Relaxed structures from a DFT study of the Σ17 (334)[1-10] symmetric tilt grain boundary in diamond-cubic Si

They can include metastable forms and reference structures, such as a clean host or a free molecule. Learned potentials proposed many of the starting structures, and made any amorphous part.

One form of the boundary (Si152), relaxed in r2SCAN:
152
Lattice="3.8497 0 0 0 22.4472 0 0 0 36.0272" pbc="T T T"
Si 2.887 20.955 0.171
Si 0.962 17.687 0.302
Si 2.887 14.406 0.47
Si 2.887 0.831 0.563
Si 0.962 11.047 0.953
Si 0.962 19.944 1.04
Si 2.887 16.67 1.19
Si 0.962 13.385 1.369
Si 2.887 7.707 1.575
Si 2.887 10.049 1.874
Si 0.962 4.469 2.166
Si 0.962 6.754 2.579
Si 2.887 1.175 2.871
Si 2.887 3.517 3.17
Si 0.962 20.286 3.376
Si 2.887 17.001 3.556
Si 0.962 13.727 3.705
Si 0.962 0.177 3.792
Si 2.887 10.392 4.182
Si 2.887 19.265 4.275
Si 0.962 15.984 4.443
Si 2.887 12.716 4.574
Si 0.962 7.073 4.912
Si 0.962 9.385 5.075
Si 2.887 3.877 5.518
Si 2.887 6.196 5.996
Si 0.962 0.53 6.116
Si 0.962 2.897 6.48
Si 2.887 19.578 6.643
Si 0.962 16.288 6.813
Si 2.887 13.047 6.875
Si 2.887 21.936 7.009
Si 0.962 9.73 7.338
Si 0.962 12.009 7.644
Si 0.962 18.533 7.57
Si 2.887 15.246 7.672
Si 2.887 6.633 8.39
Si 2.887 9.012 8.486
Si 0.962 3.299 8.817
Si 2.887 22.214 9.332
Si 0.962 5.692 9.427
Si 2.887 2.219 9.686
Si 0.962 11.901 9.923
Si 2.887 15.243 10.045
Si 0.962 18.654 9.994
Si 0.962 21.096 10.22
Si 2.887 10.58 10.314
Si 0.962 14.066 10.797
Si 2.887 17.489 10.903
Si 0.962 6.265 11.856
Si 2.887 2.843 11.962
Si 0.962 21.804 12.445
Si 2.887 9.873 12.539
Si 0.962 4.02 12.714
Si 2.887 0.677 12.836
Si 2.887 7.431 12.764
Si 0.962 13.443 13.072
Si 2.887 16.916 13.332
Si 0.962 10.99 13.427
Si 2.887 14.523 13.942
Si 0.962 20.236 14.273
Si 0.962 17.856 14.369
Si 2.887 0.786 15.114
Si 0.962 4.022 15.087
Si 2.887 7.31 15.189
Si 2.887 20.953 15.421
Si 0.962 10.712 15.75
Si 0.962 1.823 15.884
Si 2.887 5.065 15.945
Si 0.962 8.355 16.116
Si 2.887 14.12 16.279
Si 2.887 11.754 16.643
Si 0.962 17.42 16.763
Si 0.962 15.1 17.241
Si 2.887 20.609 17.684
Si 2.887 18.296 17.847
Si 0.962 1.492 18.185
Si 2.887 4.76 18.316
Si 0.962 8.042 18.483
Si 0.962 21.616 18.576
Si 2.887 11.401 18.967
Si 2.887 2.503 19.054
Si 0.962 5.777 19.203
Si 2.887 9.062 19.383
Si 0.962 14.74 19.589
Si 0.962 12.398 19.888
Si 2.887 17.978 20.18
Si 2.887 15.693 20.592
Si 0.962 21.272 20.884
Si 0.962 18.93 21.184
Si 2.887 2.162 21.39
Si 0.962 5.446 21.569
Si 2.887 8.72 21.718
Si 2.887 22.27 21.806
Si 0.962 12.055 22.196
Si 0.962 3.182 22.289
Si 2.887 6.463 22.456
Si 0.962 9.731 22.588
Si 2.887 15.374 22.925
Si 2.887 13.062 23.088
Si 0.962 18.57 23.532
Si 0.962 16.251 24.009
Si 2.887 21.917 24.13
Si 2.887 19.55 24.494
Si 0.962 2.869 24.657
Si 2.887 6.159 24.827
Si 0.962 9.401 24.888
Si 0.962 0.511 25.023
Si 2.887 12.717 25.351
Si 2.887 3.914 25.584
Si 0.962 7.201 25.685
Si 2.887 10.438 25.658
Si 0.962 15.815 26.403
Si 0.962 13.435 26.5
Si 2.887 19.148 26.831
Si 0.962 0.234 27.346
Si 2.887 16.755 27.44
Si 0.962 20.228 27.7
Si 2.887 10.547 27.936
Si 2.887 3.793 28.008
Si 0.962 7.204 28.058
Si 2.887 1.351 28.233
Si 0.962 11.867 28.328
Si 2.887 8.381 28.81
Si 0.962 4.959 28.916
Si 2.887 16.182 29.87
Si 0.962 19.605 29.976
Si 2.887 0.643 30.458
Si 0.962 12.574 30.553
Si 2.887 18.427 30.728
Si 0.962 15.017 30.778
Si 0.962 21.77 30.85
Si 2.887 9.004 31.086
Si 0.962 5.532 31.346
Si 2.887 11.457 31.44
Si 0.962 7.925 31.955
Si 2.887 2.212 32.286
Si 2.887 4.591 32.383
Si 2.887 18.425 33.101
Si 0.962 21.661 33.128
Si 0.962 15.138 33.202
Si 0.962 1.494 33.435
Si 2.887 11.735 33.763
Si 2.887 20.624 33.898
Si 0.962 17.383 33.959
Si 2.887 14.093 34.129
Si 0.962 8.327 34.292
Si 0.962 10.693 34.656
Si 2.887 5.027 34.777
Si 2.887 7.347 35.254
Si 0.962 1.838 35.698
Si 0.962 4.151 35.861

One form of the boundary (Si156), relaxed in r2SCAN:
156
Lattice="3.8497 0 0 0 22.4472 0 0 0 37.4058" pbc="T T T"
Si 0 4.424 0.011
Si 1.925 21.312 0.223
Si 1.925 1.135 0.731
Si 0 18.023 0.943
Si 0 20.366 1.233
Si 1.925 14.694 1.38
Si 0 11.403 1.638
Si 1.925 8.096 1.889
Si 1.925 17.005 1.876
Si 0 4.749 2.348
Si 0 13.694 2.276
Si 1.925 10.39 2.498
Si 0 7.07 2.744
Si 1.925 1.44 3.084
Si 1.925 3.754 3.292
Si 0 20.706 3.587
Si 0 0.563 4.177
Si 1.925 17.328 4.231
Si 1.925 19.678 4.487
Si 0 14.035 4.617
Si 1.925 10.736 4.815
Si 0 7.413 5.033
Si 0 16.334 5.215
Si 1.925 13.011 5.498
Si 1.925 4.088 5.592
Si 0 9.682 5.615
Si 1.925 6.387 5.848
Si 0 0.946 6.617
Si 0 3.372 6.784
Si 1.925 20.002 6.797
Si 1.925 22.304 7.519
Si 0 16.606 7.624
Si 0 19.011 7.775
Si 0 9.797 7.923
Si 1.925 13.22 7.86
Si 1.925 6.367 8.135
Si 0 5.046 8.63
Si 0 12.077 8.646
Si 1.925 15.54 8.589
Si 1.925 8.672 8.676
Si 0 20.169 9.828
Si 1.925 21.586 9.828
Si 0 5.046 11.026
Si 1.925 8.672 10.98
Si 0 12.077 11.011
Si 1.925 15.54 11.068
Si 1.925 6.367 11.521
Si 0 9.797 11.734
Si 1.925 13.22 11.797
Si 0 19.011 11.881
Si 0 16.606 12.032
Si 1.925 22.304 12.138
Si 0 3.372 12.872
Si 1.925 20.002 12.86
Si 0 0.946 13.04
Si 1.925 6.387 13.809
Si 0 9.682 14.041
Si 1.925 4.088 14.064
Si 1.925 13.011 14.159
Si 0 16.334 14.441
Si 0 7.413 14.623
Si 1.925 10.736 14.841
Si 0 14.035 15.039
Si 1.925 19.678 15.169
Si 1.925 17.328 15.426
Si 0 0.563 15.479
Si 0 20.706 16.069
Si 1.925 3.754 16.364
Si 1.925 1.44 16.572
Si 0 7.07 16.912
Si 1.925 10.39 17.159
Si 0 4.749 17.308
Si 0 13.694 17.381
Si 1.925 8.096 17.767
Si 1.925 17.005 17.78
Si 0 11.403 18.018
Si 1.925 14.694 18.276
Si 0 20.366 18.424
Si 0 18.023 18.713
Si 1.925 1.135 18.925
Si 1.925 21.312 19.434
Si 0 4.424 19.646
Si 0 2.081 19.936
Si 1.925 7.753 20.083
Si 0 11.044 20.341
Si 1.925 5.442 20.579
Si 1.925 14.351 20.592
Si 0 8.754 20.979
Si 0 17.699 21.051
Si 1.925 12.057 21.201
Si 0 15.377 21.447
Si 1.925 21.007 21.787
Si 1.925 18.693 21.995
Si 0 1.741 22.29
Si 1.925 5.119 22.934
Si 0 21.884 22.88
Si 1.925 2.769 23.19
Si 0 8.413 23.32
Si 1.925 11.711 23.518
Si 0 15.035 23.736
Si 0 6.113 23.918
Si 1.925 9.436 24.201
Si 0 12.766 24.318
Si 1.925 18.359 24.295
Si 1.925 16.06 24.55
Si 0 21.501 25.32
Si 1.925 2.445 25.5
Si 0 19.076 25.487
Si 1.925 0.143 26.222
Si 0 5.841 26.327
Si 0 3.436 26.478
Si 1.925 9.227 26.563
Si 0 12.65 26.626
Si 1.925 16.08 26.838
Si 1.925 6.907 27.292
Si 0 10.37 27.348
Si 0 17.401 27.333
Si 1.925 13.776 27.379
Si 1.925 0.861 28.531
Si 0 2.278 28.531
Si 0 10.37 29.714
Si 1.925 13.776 29.683
Si 0 17.401 29.729
Si 1.925 6.907 29.771
Si 1.925 16.08 30.224
Si 0 12.65 30.437
Si 1.925 9.227 30.499
Si 0 3.436 30.584
Si 0 5.841 30.735
Si 1.925 0.143 30.841
Si 1.925 2.445 31.562
Si 0 19.076 31.575
Si 0 21.501 31.743
Si 1.925 16.06 32.512
Si 0 12.766 32.744
Si 1.925 18.359 32.767
Si 1.925 9.436 32.862
Si 0 6.113 33.144
Si 0 15.035 33.326
Si 1.925 11.711 33.544
Si 0 8.413 33.742
Si 1.925 2.769 33.872
Si 1.925 5.119 34.128
Si 0 21.884 34.182
Si 0 1.741 34.772
Si 1.925 18.693 35.067
Si 1.925 21.007 35.275
Si 0 15.377 35.615
Si 1.925 12.057 35.862
Si 0 17.699 36.011
Si 0 8.754 36.084
Si 1.925 5.442 36.483
Si 1.925 14.351 36.47
Si 0 11.044 36.721
Si 1.925 7.753 36.979
Si 0 2.081 37.127

One form of the boundary (Si156), relaxed in r2SCAN:
156
Lattice="3.8497 0 0 0 22.4472 0 0 0 37.2029" pbc="T T T"
Si 0.962 0.625 0.084
Si 0.962 2.928 0.399
Si 2.887 19.768 0.88
Si 2.887 22.124 1.094
Si 0.962 16.452 1.228
Si 2.887 13.178 1.454
Si 0.962 9.87 1.63
Si 0.962 18.742 1.791
Si 2.887 6.532 2.074
Si 2.887 15.46 2.143
Si 0.962 12.156 2.31
Si 2.887 8.856 2.472
Si 0.962 3.231 2.762
Si 0.962 5.538 3.005
Si 2.887 0.013 3.434
Si 2.887 2.351 3.868
Si 0.962 19.061 4.135
Si 0.962 21.409 4.323
Si 2.887 15.806 4.509
Si 2.887 9.219 4.749
Si 0.962 12.51 4.651
Si 2.887 18.102 5.155
Si 0.962 5.883 5.29
Si 0.962 14.776 5.391
Si 0.962 8.188 5.519
Si 2.887 11.455 5.457
Si 2.887 2.732 6.289
Si 2.887 5.167 6.471
Si 0.962 21.729 6.62
Si 0.962 1.601 7.136
Si 2.887 18.395 7.589
Si 2.887 20.832 7.704
Si 0.962 8.203 7.786
Si 2.887 11.56 7.788
Si 0.962 14.98 7.778
Si 2.887 6.908 8.222
Si 0.962 10.424 8.537
Si 2.887 13.822 8.563
Si 0.962 17.302 8.551
Si 0.962 1.099 9.459
Si 2.887 22.11 9.75
Si 2.887 6.647 10.539
Si 0.962 2.954 10.922
Si 0.962 10.201 10.852
Si 2.887 13.7 10.944
Si 0.962 17.237 11.063
Si 2.887 4.339 11.156
Si 0.962 7.82 11.358
Si 2.887 11.353 11.621
Si 0.962 14.857 11.759
Si 2.887 20.822 11.832
Si 2.887 18.343 12.033
Si 0.962 1.612 12.908
Si 0.962 21.687 12.936
Si 2.887 4.6 13.471
Si 0.962 7.854 13.693
Si 2.887 11.21 13.939
Si 2.887 2.365 14.006
Si 0.962 14.596 14.133
Si 0.962 5.611 14.321
Si 2.887 8.915 14.521
Si 2.887 17.968 14.49
Si 0.962 12.277 14.749
Si 2.887 15.633 15.032
Si 0.962 21.256 15.286
Si 0.962 18.915 15.553
Si 2.887 2.012 16.265
Si 2.887 22.138 16.362
Si 0.962 5.297 16.634
Si 2.887 8.601 16.852
Si 0.962 11.928 17.072
Si 0.962 3.008 17.166
Si 2.887 15.275 17.394
Si 2.887 6.324 17.498
Si 0.962 9.628 17.714
Si 2.887 12.95 17.921
Si 0.962 18.573 17.952
Si 0.962 16.254 18.346
Si 2.887 21.822 18.686
Si 2.887 19.519 19
Si 0.962 2.679 19.482
Si 0.962 0.323 19.695
Si 2.887 5.995 19.83
Si 0.962 9.269 20.055
Si 2.887 12.578 20.232
Si 2.887 3.705 20.392
Si 0.962 6.987 20.744
Si 0.962 15.915 20.675
Si 2.887 10.291 20.911
Si 0.962 13.591 21.074
Si 2.887 19.216 21.363
Si 2.887 16.909 21.606
Si 0.962 22.434 22.035
Si 0.962 20.096 22.47
Si 2.887 3.386 22.737
Si 2.887 1.038 22.925
Si 0.962 6.642 23.11
Si 2.887 9.937 23.252
Si 0.962 13.228 23.351
Si 0.962 4.345 23.756
Si 2.887 16.564 23.892
Si 2.887 7.671 23.993
Si 0.962 10.993 24.059
Si 2.887 14.259 24.12
Si 0.962 19.715 24.89
Si 0.962 17.28 25.072
Si 2.887 0.718 25.222
Si 2.887 20.846 25.738
Si 0.962 4.052 26.19
Si 0.962 1.615 26.305
Si 2.887 7.468 26.38
Si 0.962 10.887 26.389
Si 2.887 14.244 26.387
Si 0.962 15.54 26.824
Si 2.887 12.023 27.138
Si 2.887 5.145 27.152
Si 0.962 8.625 27.164
Si 2.887 21.348 28.06
Si 0.962 0.337 28.351
Si 0.962 15.8 29.14
Si 0.962 8.748 29.545
Si 2.887 12.247 29.453
Si 2.887 19.494 29.524
Si 2.887 5.21 29.664
Si 0.962 18.108 29.758
Si 2.887 14.627 29.96
Si 0.962 11.094 30.222
Si 0.962 1.626 30.434
Si 2.887 7.59 30.361
Si 0.962 4.104 30.635
Si 2.887 0.76 31.538
Si 2.887 20.835 31.509
Si 0.962 17.847 32.072
Si 2.887 14.593 32.294
Si 0.962 11.237 32.541
Si 0.962 20.082 32.608
Si 2.887 7.851 32.735
Si 2.887 16.837 32.923
Si 0.962 4.479 33.092
Si 0.962 13.533 33.122
Si 2.887 10.17 33.351
Si 0.962 6.814 33.634
Si 2.887 1.191 33.887
Si 2.887 3.532 34.155
Si 0.962 20.435 34.866
Si 0.962 0.309 34.963
Si 2.887 17.151 35.236
Si 0.962 13.846 35.453
Si 2.887 10.519 35.674
Si 2.887 19.439 35.768
Si 0.962 7.173 35.996
Si 0.962 16.123 36.1
Si 2.887 12.819 36.315
Si 0.962 9.497 36.523
Si 2.887 3.874 36.553
Si 2.887 6.193 36.947

The cleaved cell (Si152), relaxed in r2SCAN:
152
Lattice="3.8497 0 0 0 22.4472 0 0 0 49.0272" pbc="T T F"
Si 0.962 5.819 6.927
Si 0.962 21.133 7.078
Si 2.887 22.421 7.364
Si 2.887 6.888 7.626
Si 2.887 2.25 7.733
Si 0.962 12.768 7.827
Si 0.962 3.628 7.922
Si 2.887 9.072 8.425
Si 0.962 10.467 8.637
Si 2.887 13.833 8.566
Si 0.962 19.97 9.204
Si 2.887 16.015 9.449
Si 0.962 17.454 9.71
Si 2.887 0.898 9.867
Si 0.962 4.084 10.228
Si 2.887 20.936 10.245
Si 2.887 7.651 10.48
Si 0.962 1.82 10.89
Si 2.887 5.237 10.977
Si 0.962 10.823 10.957
Si 2.887 14.407 11.409
Si 0.962 8.524 11.528
Si 2.887 11.968 11.715
Si 0.962 17.501 12.077
Si 0.962 15.21 12.516
Si 2.887 20.77 12.6
Si 2.887 18.475 13.012
Si 0.962 1.56 13.203
Si 2.887 4.91 13.372
Si 0.962 21.702 13.591
Si 0.962 8.165 13.816
Si 2.887 2.617 14.048
Si 2.887 11.568 14.076
Si 0.962 5.867 14.342
Si 2.887 9.235 14.614
Si 0.962 14.843 14.828
Si 0.962 12.509 15.059
Si 2.887 18.14 15.338
Si 2.887 15.845 15.762
Si 0.962 21.383 15.922
Si 0.962 19.065 16.338
Si 2.887 2.281 16.411
Si 0.962 5.545 16.695
Si 2.887 22.389 16.842
Si 2.887 8.869 16.928
Si 0.962 3.275 17.356
Si 0.962 12.165 17.366
Si 2.887 6.579 17.572
Si 0.962 9.857 17.8
Si 2.887 15.511 18.088
Si 2.887 13.192 18.237
Si 0.962 18.698 18.675
Si 0.962 16.38 19.167
Si 2.887 22.039 19.185
Si 2.887 19.681 19.616
Si 0.962 2.972 19.731
Si 2.887 6.274 19.941
Si 0.962 0.619 20.097
Si 0.962 9.52 20.083
Si 2.887 12.838 20.502
Si 2.887 4.02 20.664
Si 0.962 7.305 20.816
Si 2.887 10.562 20.83
Si 0.962 15.93 21.552
Si 0.962 13.549 21.653
Si 2.887 19.267 21.952
Si 0.962 0.344 22.426
Si 2.887 16.869 22.58
Si 0.962 20.34 22.815
Si 2.887 3.904 23.095
Si 2.887 10.669 23.102
Si 0.962 7.311 23.184
Si 2.887 1.463 23.311
Si 0.962 11.983 23.49
Si 2.887 8.487 23.938
Si 0.962 5.062 24.017
Si 2.887 16.286 25.01
Si 0.962 19.711 25.089
Si 2.887 0.76 25.538
Si 0.962 12.686 25.716
Si 2.887 18.535 25.843
Si 0.962 15.127 25.933
Si 0.962 21.892 25.926
Si 2.887 9.117 26.212
Si 0.962 5.645 26.447
Si 2.887 11.567 26.601
Si 0.962 8.044 27.076
Si 2.887 2.326 27.374
Si 2.887 4.706 27.475
Si 2.887 18.528 28.211
Si 0.962 21.785 28.197
Si 0.962 15.244 28.363
Si 0.962 1.614 28.525
Si 2.887 11.843 28.93
Si 2.887 20.744 28.944
Si 0.962 17.498 29.086
Si 2.887 14.196 29.296
Si 0.962 8.457 29.411
Si 0.962 10.816 29.842
Si 2.887 5.156 29.861
Si 2.887 7.474 30.352
Si 0.962 1.969 30.79
Si 0.962 4.287 30.939
Si 2.887 21.08 31.227
Si 0.962 17.802 31.455
Si 2.887 0.942 31.662
Si 2.887 14.499 31.671
Si 0.962 20.092 32.099
Si 0.962 11.166 32.186
Si 2.887 16.769 32.333
Si 0.962 13.505 32.617
Si 2.887 7.842 32.689
Si 2.887 10.159 33.106
Si 0.962 4.622 33.265
Si 0.962 6.916 33.689
Si 2.887 1.285 33.968
Si 2.887 3.619 34.199
Si 0.962 20.459 34.413
Si 2.887 17.091 34.685
Si 0.962 0.345 34.951
Si 0.962 13.841 34.98
Si 2.887 19.389 35.211
Si 2.887 10.479 35.436
Si 0.962 16.134 35.655
Si 2.887 12.784 35.824
Si 0.962 7.251 36.015
Si 0.962 9.546 36.427
Si 2.887 3.986 36.512
Si 2.887 6.278 36.95
Si 0.962 0.745 37.312
Si 2.887 19.748 37.5
Si 0.962 3.183 37.619
Si 2.887 13.043 38.137
Si 0.962 16.461 38.051
Si 2.887 22.047 38.07
Si 0.962 18.874 38.547
Si 0.962 9.713 38.782
Si 2.887 15.307 38.799
Si 0.962 12.122 39.161
Si 2.887 6.231 39.318
Si 0.962 4.791 39.578
Si 2.887 8.746 39.823
Si 2.887 21.691 40.391
Si 0.962 2.61 40.461
Si 0.962 20.296 40.602
Si 2.887 14.852 41.105
Si 2.887 1.544 41.2
Si 0.962 13.474 41.294
Si 0.962 18.111 41.402
Si 0.962 11.198 41.663
Si 2.887 9.909 41.95
Si 2.887 17.042 42.101

The cleaved cell (Si152, net moment 2 μB), relaxed in r2SCAN:
152
Lattice="3.8497 0 0 0 22.4472 0 0 0 49.0272" pbc="T T F"
Si 2.887 2.542 6.774
Si 2.887 17.873 6.843
Si 0.962 19.158 7.153
Si 0.962 3.594 7.474
Si 0.962 21.432 7.544
Si 2.887 9.431 7.723
Si 2.887 0.36 7.766
Si 0.962 5.736 8.388
Si 0.962 10.509 8.504
Si 2.887 7.134 8.569
Si 2.887 16.693 8.963
Si 0.962 12.758 9.145
Si 2.887 14.17 9.472
Si 0.962 20.05 9.656
Si 0.962 17.638 10.013
Si 2.887 0.799 10.082
Si 0.962 4.347 10.449
Si 2.887 20.969 10.676
Si 0.962 1.935 10.872
Si 2.887 7.468 10.884
Si 0.962 10.995 11.125
Si 2.887 5.198 11.518
Si 0.962 8.589 11.638
Si 2.887 14.151 11.844
Si 2.887 11.833 12.197
Si 0.962 17.438 12.361
Si 0.962 15.136 12.779
Si 2.887 20.694 12.974
Si 0.962 1.596 13.277
Si 2.887 18.391 13.331
Si 2.887 4.837 13.821
Si 0.962 21.73 13.838
Si 0.962 8.191 13.992
Si 2.887 2.534 14.291
Si 2.887 11.459 14.509
Si 0.962 5.89 14.657
Si 2.887 9.144 14.931
Si 0.962 14.797 15.109
Si 0.962 12.465 15.41
Si 2.887 18.082 15.646
Si 2.887 15.787 16.064
Si 0.962 21.379 16.181
Si 0.962 19.045 16.607
Si 2.887 2.211 16.661
Si 0.962 5.54 17.007
Si 2.887 22.342 17.138
Si 2.887 8.794 17.243
Si 0.962 3.238 17.59
Si 0.962 12.127 17.708
Si 2.887 6.531 17.92
Si 0.962 9.807 18.097
Si 2.887 15.461 18.391
Si 2.887 13.148 18.578
Si 0.962 18.67 18.953
Si 0.962 16.347 19.455
Si 2.887 21.991 19.475
Si 2.887 19.637 19.908
Si 0.962 2.933 19.984
Si 2.887 6.231 20.274
Si 0.962 0.58 20.371
Si 0.962 9.477 20.385
Si 2.887 12.796 20.837
Si 2.887 3.969 20.944
Si 0.962 7.268 21.139
Si 2.887 10.516 21.142
Si 0.962 15.893 21.849
Si 0.962 13.511 21.98
Si 2.887 19.221 22.243
Si 0.962 0.302 22.698
Si 2.887 16.825 22.881
Si 0.962 20.296 23.101
Si 2.887 3.856 23.379
Si 2.887 10.623 23.416
Si 0.962 7.275 23.504
Si 2.887 1.417 23.582
Si 0.962 11.937 23.811
Si 0.962 5.017 24.309
Si 2.887 8.447 24.266
Si 2.887 16.233 25.315
Si 0.962 19.659 25.375
Si 2.887 0.711 25.8
Si 0.962 12.638 26.037
Si 2.887 18.485 26.138
Si 0.962 15.075 26.244
Si 0.962 21.846 26.197
Si 2.887 9.082 26.539
Si 0.962 5.614 26.744
Si 2.887 11.529 26.933
Si 0.962 8.01 27.402
Si 2.887 2.295 27.619
Si 2.887 4.676 27.766
Si 2.887 18.477 28.508
Si 0.962 21.747 28.468
Si 0.962 15.191 28.678
Si 0.962 1.584 28.759
Si 2.887 20.701 29.214
Si 2.887 11.81 29.265
Si 0.962 17.44 29.385
Si 2.887 14.161 29.637
Si 0.962 8.428 29.743
Si 2.887 5.132 30.156
Si 0.962 10.787 30.181
Si 2.887 7.446 30.685
Si 0.962 1.941 31.012
Si 0.962 4.255 31.223
Si 2.887 21.032 31.495
Si 0.962 17.73 31.751
Si 2.887 0.912 31.86
Si 2.887 14.467 32.026
Si 0.962 20.013 32.337
Si 0.962 11.141 32.529
Si 2.887 16.738 32.688
Si 2.887 7.81 33.034
Si 0.962 13.479 32.982
Si 2.887 10.136 33.45
Si 0.962 4.579 33.552
Si 0.962 6.867 34.026
Si 2.887 1.246 34.148
Si 2.887 3.579 34.487
Si 0.962 20.342 34.634
Si 0.962 0.214 35.001
Si 2.887 17.074 35.065
Si 0.962 13.829 35.357
Si 2.887 19.383 35.563
Si 2.887 10.46 35.783
Si 0.962 16.126 36.055
Si 2.887 12.774 36.212
Si 0.962 7.184 36.365
Si 0.962 9.493 36.74
Si 2.887 3.93 36.815
Si 0.962 0.595 37.282
Si 2.887 6.216 37.331
Si 0.962 2.893 37.672
Si 2.887 19.811 37.875
Si 2.887 22.191 38.309
Si 2.887 13.077 38.541
Si 0.962 16.541 38.467
Si 0.962 18.983 38.955
Si 0.962 9.713 39.078
Si 2.887 15.375 39.238
Si 0.962 12.088 39.512
Si 2.887 6.341 39.716
Si 0.962 2.785 40.032
Si 2.887 8.763 40.104
Si 2.887 1.408 40.352
Si 0.962 5.186 40.493
Si 2.887 21.565 40.737
Si 0.962 20.25 41.05
Si 2.887 14.645 41.491
Si 0.962 13.345 41.69
Si 0.962 11.092 42.006
Si 2.887 9.819 42.253
